Relaxed structures: Pm-3m LaSn3(100) on Fm-3m ThP(100)

4 cells of LaSn3(100) on 5 of ThP(100), with [001] along [01-3]; the film is strained by −3.2% and −3.2% in the plane and +3.7% along its normal. The learned potential PET-MAD placed the film on the substrate, for up to three pairs of terminations. DFT then relaxed up to 6 Å on each side of the interface, with the rest of the substrate held and the rest of the film rigid, and the same atoms of each slab alone.

The interface (12 La, 20 P, 36 Sn and 20 Th atoms), relaxed in r2SCAN+rVV10:
88
Lattice="4.1397 8.2794 0 -8.2794 4.1397 0 0 0 38.4" pbc="T T F"
P -8.27 4.136 7.005
P -4.13 4.136 7.005
P 0.01 4.136 7.005
P -4.13 8.276 7.005
P 0.01 8.276 7.005
Th -2.062 2.066 7.21
Th -6.202 6.206 7.21
Th -2.062 6.206 7.21
Th 2.078 6.206 7.21
Th -2.062 10.346 7.21
P -2.067 2.07 9.987
Th -8.277 4.141 9.998
Th -4.137 4.141 9.998
Th 0.003 4.141 9.998
P -6.207 6.209 9.987
P -2.067 6.209 9.987
P 2.072 6.209 9.987
Th -4.137 8.28 9.998
Th 0.003 8.28 9.998
P -2.067 10.349 9.987
Th -2.067 2.071 12.777
P -8.258 4.139 12.928
P -4.155 4.143 12.928
P 0.005 4.16 12.928
Th -6.209 6.23 12.919
Th -2.086 6.208 12.919
Th 2.093 6.214 12.92
P 0.002 8.262 12.928
Th -2.064 10.331 12.92
P -4.136 8.281 12.976
P -2.066 2.071 15.509
Th -4.191 4.085 15.798
Th -8.218 4.199 15.798
Th -0.053 4.197 15.798
Th 0.061 8.224 15.797
P -2.164 6.161 15.898
P -6.254 6.311 15.898
P 2.174 6.261 15.899
Th -4.135 8.281 15.933
P -2.015 10.252 15.9
Sn -2.059 2.072 18.042
Sn -6.199 4.141 18.599
Sn 0.012 6.211 18.598
La 1.082 3.016 19.005
La -3.003 5.212 19.005
La 3.026 7.211 19.008
La -1.059 9.406 19.008
Sn -4.128 8.282 19.207
Sn -0.046 1.054 21.368
Sn -4.07 3.09 21.368
Sn -1.039 4.083 21.367
Sn 2.002 5.206 21.362
Sn -5.192 6.131 21.361
Sn -1.977 7.216 21.362
Sn 1.065 8.339 21.369
Sn -3.062 10.432 21.363
Sn -2.057 2.072 23.824
La 1.048 3.107 23.824
Sn -6.197 4.141 23.824
La -3.092 5.176 23.824
Sn 0.013 6.211 23.824
La 3.118 7.246 23.824
Sn -4.127 8.281 23.824
La -1.022 9.316 23.824
Sn 0.013 1.037 26.303
Sn -4.127 3.107 26.303
Sn -1.022 4.141 26.303
Sn 2.083 5.176 26.303
Sn -5.162 6.211 26.303
Sn -2.057 7.246 26.303
Sn 1.048 8.281 26.303
Sn -3.092 10.351 26.303
La 1.043 3.108 28.641
La -3.097 5.178 28.641
La 3.112 7.248 28.641
La -1.027 9.317 28.641
Sn -2.061 2.076 29.362
Sn -6.201 4.146 29.362
Sn 0.009 6.216 29.362
Sn -4.131 8.286 29.362
Sn 0.016 1.055 31.494
Sn -4.123 3.125 31.494
Sn -1.021 4.149 31.5
Sn 2.086 5.195 31.494
Sn -5.161 6.218 31.5
Sn -2.054 7.265 31.494
Sn 1.049 8.288 31.5
Sn -3.091 10.358 31.5

The strained slab of Pm-3m LaSn3(100) alone (12 La and 36 Sn atoms), relaxed in r2SCAN+rVV10:
48
Lattice="4.1397 8.2794 0 -8.2794 4.1397 0 0 0 25.6" pbc="T T F"
Sn -2.048 2.076 6.362
Sn -6.188 4.146 6.362
Sn 0.022 6.216 6.362
Sn -4.118 8.286 6.362
La 1.056 3.111 6.61
La -3.084 5.181 6.61
La 3.126 7.251 6.61
La -1.014 9.321 6.61
Sn 0.022 1.041 8.908
Sn -4.118 3.111 8.908
Sn -1.012 4.146 8.908
Sn 2.092 5.181 8.908
Sn -5.152 6.216 8.908
Sn -2.048 7.251 8.908
Sn 1.058 8.286 8.908
Sn -3.082 10.355 8.908
Sn -2.046 2.075 11.343
La 1.058 3.11 11.343
Sn -6.186 4.145 11.343
La -3.081 5.179 11.343
Sn 0.024 6.214 11.343
La 3.128 7.249 11.343
Sn -4.116 8.284 11.343
La -1.012 9.319 11.343
Sn 0.023 1.04 13.822
Sn -4.116 3.11 13.822
Sn -1.011 4.145 13.822
Sn 2.093 5.179 13.822
Sn -5.151 6.214 13.822
Sn -2.046 7.249 13.822
Sn 1.058 8.284 13.822
Sn -3.081 10.354 13.822
La 1.053 3.111 16.16
La -3.087 5.181 16.16
La 3.123 7.251 16.16
La -1.017 9.32 16.16
Sn -2.05 2.079 16.881
Sn -6.19 4.149 16.881
Sn 0.019 6.219 16.881
Sn -4.12 8.289 16.881
Sn 0.027 1.058 19.013
Sn -4.113 3.128 19.013
Sn -1.01 4.152 19.019
Sn 2.097 5.198 19.013
Sn -5.15 6.222 19.019
Sn -2.043 7.268 19.013
Sn 1.059 8.291 19.019
Sn -3.08 10.361 19.019

The interface (12 La, 20 P, 36 Sn and 20 Th atoms), relaxed in r2SCAN+rVV10:
88
Lattice="4.1397 8.2794 0 -8.2794 4.1397 0 0 0 38.4" pbc="T T F"
P -8.27 4.136 7.283
P -4.13 4.136 7.283
P 0.01 4.136 7.283
P -4.13 8.276 7.283
P 0.01 8.276 7.283
Th -2.062 2.066 7.488
Th -6.202 6.206 7.488
Th -2.062 6.206 7.488
Th 2.078 6.206 7.488
Th -2.062 10.346 7.488
P -2.067 2.07 10.265
Th -8.277 4.141 10.276
Th -4.137 4.141 10.276
Th 0.003 4.141 10.276
P -6.207 6.209 10.265
P -2.067 6.209 10.265
P 2.072 6.209 10.265
Th -4.137 8.28 10.276
Th 0.003 8.28 10.276
P -2.067 10.349 10.265
Th -2.069 2.06 13.173
Th -6.218 6.209 13.173
Th -2.068 6.209 13.162
Th 2.08 6.209 13.173
Th -2.069 10.358 13.173
P -8.278 4.139 13.32
P -4.138 4.139 13.257
P 0.001 4.14 13.257
P -4.139 8.278 13.257
P 0 8.279 13.258
P -2.102 2.061 16.015
P -6.217 6.241 16.015
P -2.069 6.208 15.984
P 2.079 6.175 16.015
P -2.036 10.355 16.016
Th -4.168 4.191 16.25
Th -0.052 4.109 16.251
Th 0.03 8.225 16.251
Th -4.086 8.306 16.25
Th -4.139 12.418 16.409
Sn 0.667 2.202 18.982
Sn -6.073 3.466 18.981
Sn -2.519 4.051 19.036
Sn 0.083 5.76 19.036
Sn -4.226 6.653 19.035
Sn -1.625 8.358 19.036
Sn 1.932 8.941 18.982
Sn -4.81 10.207 18.981
La 2.067 4.134 21.422
La -0.003 10.344 21.422
La 4.137 8.274 21.549
Sn -1.035 3.092 21.581
Sn -5.184 5.167 21.58
La -2.072 6.204 21.635
Sn 1.041 7.241 21.582
Sn -3.11 9.316 21.581
Sn -3.103 4.132 23.994
Sn 0.001 5.167 23.994
Sn -7.243 6.202 23.994
Sn -4.138 7.237 23.994
Sn -1.034 8.272 23.994
Sn 2.071 9.307 23.994
Sn -5.173 10.341 23.994
Sn -2.068 11.376 23.994
Sn -1.034 3.097 26.473
Sn -5.173 5.167 26.473
La -2.068 6.202 26.473
Sn 1.036 7.237 26.473
La -6.208 8.272 26.473
Sn -3.103 9.307 26.473
La 0.001 10.341 26.473
La -4.138 12.411 26.473
Sn -2.068 1.033 28.872
Sn -6.208 3.103 28.872
Sn -3.103 4.135 28.872
Sn 0.002 5.173 28.872
Sn -7.243 6.205 28.872
Sn -4.138 7.243 28.872
Sn -1.034 8.274 28.872
Sn -5.173 10.344 28.872
Sn -1.05 3.101 31.221
La 2.056 4.136 31.22
Sn -5.189 5.171 31.221
La -2.084 6.206 31.22
Sn 1.02 7.241 31.221
La 4.126 8.276 31.22
Sn -3.119 9.311 31.221
La -0.014 10.345 31.22

The strained slab of Pm-3m LaSn3(100) alone (12 La and 36 Sn atoms), relaxed in r2SCAN+rVV10:
48
Lattice="4.1397 8.2794 0 -8.2794 4.1397 0 0 0 25.6" pbc="T T F"
Sn -3.101 4.137 6.667
Sn 0 5.167 6.665
Sn -7.241 6.207 6.667
Sn -4.14 7.236 6.665
Sn -1.031 8.277 6.667
Sn 2.069 9.306 6.665
Sn -5.171 10.346 6.667
Sn -2.07 11.376 6.665
Sn -1.034 3.095 8.973
Sn -5.174 5.165 8.973
Sn 1.035 7.235 8.973
Sn -3.104 9.305 8.973
La -2.068 6.201 9.436
La -6.208 8.27 9.436
La 0.001 10.34 9.436
La -4.138 12.41 9.436
Sn -3.105 4.128 11.781
Sn 0 5.163 11.781
Sn -7.245 6.198 11.781
Sn -4.14 7.233 11.781
Sn -1.035 8.268 11.781
Sn 2.07 9.303 11.781
Sn -5.175 10.338 11.781
Sn -2.07 11.373 11.781
Sn -1.035 3.094 14.26
Sn -5.175 5.163 14.26
La -2.07 6.198 14.26
Sn 1.035 7.233 14.26
La -6.21 8.268 14.26
Sn -3.105 9.303 14.26
La 0 10.338 14.26
La -4.14 12.408 14.26
Sn -3.105 4.131 16.659
Sn 0.001 5.17 16.659
Sn -7.245 6.201 16.659
Sn -4.139 7.239 16.659
Sn -1.035 8.271 16.659
Sn 2.071 9.309 16.659
Sn -5.175 10.341 16.659
Sn -2.069 11.379 16.659
Sn -1.051 3.098 19.009
La 2.054 4.132 19.007
Sn -5.191 5.168 19.009
La -2.085 6.202 19.007
Sn 1.019 7.238 19.009
La 4.124 8.272 19.007
Sn -3.121 9.307 19.009
La -0.015 10.342 19.007
